Relaxed structures from a DFT study of SiMe4 adsorbed on Ru(0001), with a full layer of H in fcc hollows

They can include metastable forms and reference structures, such as a clean host or a free molecule. Learned potentials proposed many of the starting structures, and made any amorphous part.

A slab (C4H28Ru64Si), relaxed in r2SCAN+rVV10 with the first 32 atoms held:
97
Lattice="10.788 0 0 -5.394 9.3427 0 0 0 28" pbc="T T F"
Ru 0 1.557 5
Ru 2.697 1.557 5
Ru 5.394 1.557 5
Ru 8.091 1.557 5
Ru -1.349 3.893 5
Ru 1.349 3.893 5
Ru 4.045 3.893 5
Ru 6.743 3.893 5
Ru -2.697 6.229 5
Ru 0 6.229 5
Ru 2.697 6.229 5
Ru 5.394 6.229 5
Ru -4.045 8.564 5
Ru -1.349 8.564 5
Ru 1.349 8.564 5
Ru 4.045 8.564 5
Ru 1.349 0.779 7.126
Ru 4.045 0.779 7.126
Ru 6.743 0.779 7.126
Ru 9.44 0.779 7.126
Ru 0 3.114 7.126
Ru 2.697 3.114 7.126
Ru 5.394 3.114 7.126
Ru 8.091 3.114 7.126
Ru -1.349 5.45 7.126
Ru 1.349 5.45 7.126
Ru 4.045 5.45 7.126
Ru 6.743 5.45 7.126
Ru -2.697 7.786 7.126
Ru 0 7.786 7.126
Ru 2.697 7.786 7.126
Ru 5.394 7.786 7.126
Ru 0.006 1.554 9.233
Ru 2.702 1.554 9.233
Ru 5.399 1.554 9.232
Ru 8.096 1.554 9.232
Ru -1.343 3.89 9.232
Ru 1.354 3.891 9.231
Ru 4.05 3.89 9.232
Ru 6.748 3.89 9.232
Ru -2.692 6.226 9.232
Ru 0.005 6.226 9.232
Ru 2.702 6.226 9.233
Ru 5.399 6.226 9.232
Ru -4.04 8.562 9.233
Ru -1.343 8.561 9.231
Ru 1.354 8.561 9.233
Ru 4.05 8.561 9.231
Ru 1.356 0.774 11.338
Ru 4.053 0.773 11.337
Ru 6.75 0.774 11.338
Ru 9.447 0.773 11.337
Ru 0.009 3.111 11.337
Ru 2.703 3.111 11.337
Ru 5.402 3.11 11.336
Ru 8.098 3.11 11.336
Ru -1.34 5.446 11.338
Ru 1.356 5.445 11.338
Ru 4.053 5.446 11.338
Ru 6.75 5.445 11.336
Ru -2.688 7.782 11.337
Ru 0.007 7.782 11.338
Ru 2.706 7.782 11.338
Ru 5.401 7.782 11.337
H -1.33 2.325 12.364
H 1.359 2.33 12.374
H 4.048 2.325 12.364
H 6.752 2.325 12.368
H -2.682 4.667 12.369
H 0.008 4.665 12.375
H 2.71 4.666 12.375
H 5.4 4.668 12.369
H -4.035 7.011 12.364
H -1.34 6.999 12.375
H 1.359 7.001 12.372
H 4.057 6.999 12.375
H -5.384 9.337 12.375
H -2.686 9.337 12.375
H 0.011 9.339 12.375
H 2.707 9.339 12.375
H 8.265 2.922 14.385
H 5.178 3.032 14.393
H 6.816 5.653 14.388
C 8.249 2.929 15.479
C 5.196 3.047 15.487
C 6.825 5.633 15.482
H 8.24 1.887 15.812
H 5.121 2.011 15.828
H -1.602 3.379 15.817
H 4.3 3.575 15.821
H -3.054 6.144 15.81
H 5.969 6.218 15.827
Si 6.758 3.87 16.112
C 6.764 3.87 17.985
H 6.725 2.852 18.382
H 7.666 4.344 18.378
H 5.904 4.413 18.384

A slab (C4H28Ru64Si), relaxed in r2SCAN+rVV10 with the first 32 atoms held:
97
Lattice="10.788 0 0 -5.394 9.3427 0 0 0 28" pbc="T T F"
Ru 0 1.557 5
Ru 2.697 1.557 5
Ru 5.394 1.557 5
Ru 8.091 1.557 5
Ru -1.349 3.893 5
Ru 1.349 3.893 5
Ru 4.045 3.893 5
Ru 6.743 3.893 5
Ru -2.697 6.229 5
Ru 0 6.229 5
Ru 2.697 6.229 5
Ru 5.394 6.229 5
Ru -4.045 8.564 5
Ru -1.349 8.564 5
Ru 1.349 8.564 5
Ru 4.045 8.564 5
Ru 1.349 0.779 7.126
Ru 4.045 0.779 7.126
Ru 6.743 0.779 7.126
Ru 9.44 0.779 7.126
Ru 0 3.114 7.126
Ru 2.697 3.114 7.126
Ru 5.394 3.114 7.126
Ru 8.091 3.114 7.126
Ru -1.349 5.45 7.126
Ru 1.349 5.45 7.126
Ru 4.045 5.45 7.126
Ru 6.743 5.45 7.126
Ru -2.697 7.786 7.126
Ru 0 7.786 7.126
Ru 2.697 7.786 7.126
Ru 5.394 7.786 7.126
Ru 0.005 1.554 9.233
Ru 2.702 1.554 9.232
Ru 5.399 1.554 9.232
Ru 8.096 1.554 9.232
Ru -1.343 3.89 9.232
Ru 1.353 3.89 9.232
Ru 4.05 3.89 9.233
Ru 6.747 3.89 9.233
Ru -2.692 6.226 9.232
Ru 0.005 6.226 9.232
Ru 2.702 6.226 9.232
Ru 5.399 6.226 9.232
Ru -4.04 8.562 9.232
Ru -1.343 8.561 9.232
Ru 1.353 8.561 9.232
Ru 4.05 8.562 9.232
Ru 1.356 0.774 11.338
Ru 4.053 0.773 11.337
Ru 6.75 0.774 11.337
Ru 9.447 0.774 11.338
Ru 0.007 3.11 11.338
Ru 2.704 3.11 11.337
Ru 5.402 3.11 11.336
Ru 8.099 3.11 11.337
Ru -1.34 5.446 11.337
Ru 1.355 5.446 11.337
Ru 4.053 5.445 11.336
Ru 6.75 5.445 11.336
Ru -2.689 7.782 11.337
Ru 0.008 7.781 11.338
Ru 2.704 7.782 11.337
Ru 5.402 7.782 11.337
H -1.339 2.33 12.374
H 1.359 2.33 12.374
H 4.047 2.328 12.367
H 6.76 2.328 12.369
H -2.682 4.66 12.368
H 0.01 4.666 12.374
H 2.701 4.66 12.368
H 5.404 4.665 12.368
H -4.038 7.008 12.369
H -1.341 7 12.375
H 1.361 7 12.375
H 4.058 7.009 12.368
H -5.384 9.336 12.374
H -2.686 9.336 12.374
H 0.01 9.339 12.375
H 2.707 9.336 12.374
H 5.375 2.878 14.392
H 6.955 5.536 14.397
H 3.863 5.577 14.392
C 5.366 2.898 15.485
C 6.937 5.519 15.49
C 3.882 5.569 15.485
H 6.237 2.333 15.829
H 4.471 2.365 15.815
H 7.845 5.01 15.824
H 2.956 5.096 15.825
H 3.867 6.61 15.82
H 6.99 6.556 15.833
Si 5.394 4.662 16.116
C 5.39 4.66 17.989
H 6.263 4.135 18.386
H 4.5 4.165 18.383
H 5.407 5.677 18.386

A slab (C4H28Ru64Si), relaxed in rev-vdW-DF2 with the first 32 atoms held:
97
Lattice="10.8452 0 0 -5.4226 9.3922 0 0 0 28.1484" pbc="T T F"
Ru 0 1.565 5.027
Ru 2.711 1.565 5.027
Ru 5.423 1.565 5.027
Ru 8.134 1.565 5.027
Ru -1.356 3.914 5.027
Ru 1.356 3.914 5.027
Ru 4.066 3.914 5.027
Ru 6.779 3.914 5.027
Ru -2.711 6.262 5.027
Ru 0 6.262 5.027
Ru 2.711 6.262 5.027
Ru 5.423 6.262 5.027
Ru -4.066 8.609 5.027
Ru -1.356 8.609 5.027
Ru 1.356 8.609 5.027
Ru 4.066 8.609 5.027
Ru 1.356 0.783 7.164
Ru 4.066 0.783 7.164
Ru 6.779 0.783 7.164
Ru 9.49 0.783 7.164
Ru 0 3.131 7.164
Ru 2.711 3.131 7.164
Ru 5.423 3.131 7.164
Ru 8.134 3.131 7.164
Ru -1.356 5.479 7.164
Ru 1.356 5.479 7.164
Ru 4.066 5.479 7.164
Ru 6.779 5.479 7.164
Ru -2.711 7.827 7.164
Ru 0 7.827 7.164
Ru 2.711 7.827 7.164
Ru 5.423 7.827 7.164
Ru 0.005 1.562 9.281
Ru 2.716 1.563 9.281
Ru 5.428 1.562 9.28
Ru 8.139 1.562 9.28
Ru -1.35 3.911 9.28
Ru 1.361 3.911 9.28
Ru 4.072 3.911 9.28
Ru 6.783 3.911 9.28
Ru -2.706 6.259 9.28
Ru 0.005 6.259 9.281
Ru 2.716 6.259 9.281
Ru 5.428 6.259 9.28
Ru -4.062 8.607 9.281
Ru -1.35 8.607 9.28
Ru 1.361 8.607 9.281
Ru 4.072 8.607 9.28
Ru 1.363 0.779 11.397
Ru 4.074 0.778 11.396
Ru 6.785 0.779 11.396
Ru 9.497 0.778 11.395
Ru 0.008 3.127 11.396
Ru 2.717 3.127 11.396
Ru 5.43 3.127 11.394
Ru 8.14 3.127 11.394
Ru -1.348 5.475 11.396
Ru 1.363 5.474 11.396
Ru 4.074 5.475 11.396
Ru 6.785 5.474 11.394
Ru -2.704 7.824 11.395
Ru 0.006 7.823 11.396
Ru 2.719 7.823 11.396
Ru 5.429 7.824 11.396
H -1.341 2.341 12.435
H 1.365 2.343 12.442
H 4.072 2.34 12.435
H 6.786 2.34 12.437
H -2.699 4.691 12.437
H 0.007 4.691 12.443
H 2.723 4.691 12.442
H 5.43 4.694 12.437
H -4.058 7.045 12.434
H -1.348 7.037 12.442
H 1.365 7.039 12.44
H 4.077 7.037 12.443
H -5.414 9.387 12.442
H -2.701 9.387 12.442
H 0.01 9.389 12.443
H 2.72 9.389 12.442
H 8.274 2.89 14.509
H 5.167 3.156 14.513
H 6.95 5.716 14.507
C 8.249 2.9 15.61
C 5.188 3.178 15.614
C 6.96 5.69 15.609
H 8.182 1.854 15.949
H -2.944 6.155 15.942
H 5.058 2.143 15.968
H -1.633 3.305 15.959
H 4.316 3.761 15.95
H 6.13 6.322 15.962
Si 6.8 3.924 16.241
C 6.803 3.926 18.123
H 6.712 2.905 18.524
H 7.735 4.359 18.52
H 5.965 4.517 18.523

A slab (C4H28Ru64Si), relaxed in vdW-DF2 with the first 32 atoms held:
97
Lattice="11.1785 0 0 -5.5893 9.6809 0 0 0 29.0136" pbc="T T F"
Ru 0 1.613 5.181
Ru 2.795 1.613 5.181
Ru 5.589 1.613 5.181
Ru 8.384 1.613 5.181
Ru -1.398 4.034 5.181
Ru 1.398 4.034 5.181
Ru 4.191 4.034 5.181
Ru 6.987 4.034 5.181
Ru -2.795 6.455 5.181
Ru 0 6.455 5.181
Ru 2.795 6.455 5.181
Ru 5.589 6.455 5.181
Ru -4.191 8.874 5.181
Ru -1.398 8.874 5.181
Ru 1.398 8.874 5.181
Ru 4.191 8.874 5.181
Ru 1.398 0.807 7.384
Ru 4.191 0.807 7.384
Ru 6.987 0.807 7.384
Ru 9.782 0.807 7.384
Ru 0 3.227 7.384
Ru 2.795 3.227 7.384
Ru 5.589 3.227 7.384
Ru 8.384 3.227 7.384
Ru -1.398 5.647 7.384
Ru 1.398 5.647 7.384
Ru 4.191 5.647 7.384
Ru 6.987 5.647 7.384
Ru -2.795 8.068 7.384
Ru 0 8.068 7.384
Ru 2.795 8.068 7.384
Ru 5.589 8.068 7.384
Ru 0.006 1.61 9.567
Ru 2.8 1.61 9.567
Ru 5.595 1.61 9.565
Ru 8.39 1.61 9.565
Ru -1.391 4.031 9.565
Ru 1.403 4.031 9.565
Ru 4.197 4.031 9.565
Ru 6.992 4.03 9.565
Ru -2.789 6.451 9.566
Ru 0.006 6.451 9.566
Ru 2.8 6.451 9.566
Ru 5.595 6.451 9.566
Ru -4.186 8.871 9.567
Ru -1.391 8.871 9.565
Ru 1.403 8.871 9.566
Ru 4.197 8.871 9.565
Ru 1.404 0.803 11.748
Ru 4.199 0.801 11.746
Ru 6.994 0.802 11.747
Ru 9.788 0.801 11.746
Ru 0.008 3.224 11.746
Ru 2.8 3.224 11.747
Ru 5.596 3.224 11.743
Ru 8.39 3.223 11.743
Ru -1.39 5.643 11.747
Ru 1.404 5.642 11.747
Ru 4.199 5.643 11.748
Ru 6.993 5.643 11.744
Ru -2.787 8.064 11.747
Ru 0.006 8.064 11.747
Ru 2.802 8.064 11.747
Ru 5.595 8.064 11.747
H -1.387 2.414 12.76
H 1.404 2.417 12.77
H 4.194 2.415 12.762
H 6.994 2.414 12.763
H -2.785 4.837 12.765
H 0.004 4.837 12.771
H 2.803 4.837 12.771
H 5.593 4.837 12.766
H -4.185 7.26 12.765
H -1.392 7.255 12.771
H 1.404 7.257 12.768
H 4.199 7.255 12.771
H -5.583 9.677 12.77
H -2.788 9.677 12.77
H 0.008 9.679 12.771
H 2.8 9.679 12.771
H 8.685 3.031 14.945
H 5.522 2.917 14.952
H 7.002 5.7 14.977
C 5.556 2.919 16.045
C 8.655 3.031 16.039
C 7.006 5.656 16.07
H 5.565 1.875 16.376
H 8.723 1.99 16.37
H 4.626 3.373 16.402
H -1.628 3.551 16.392
H -3.309 6.23 16.419
H 6.104 6.164 16.423
Si 7.074 3.861 16.682
C 7.08 3.839 18.578
H 7.116 2.816 18.963
H 6.182 4.314 18.984
H 7.946 4.374 18.979
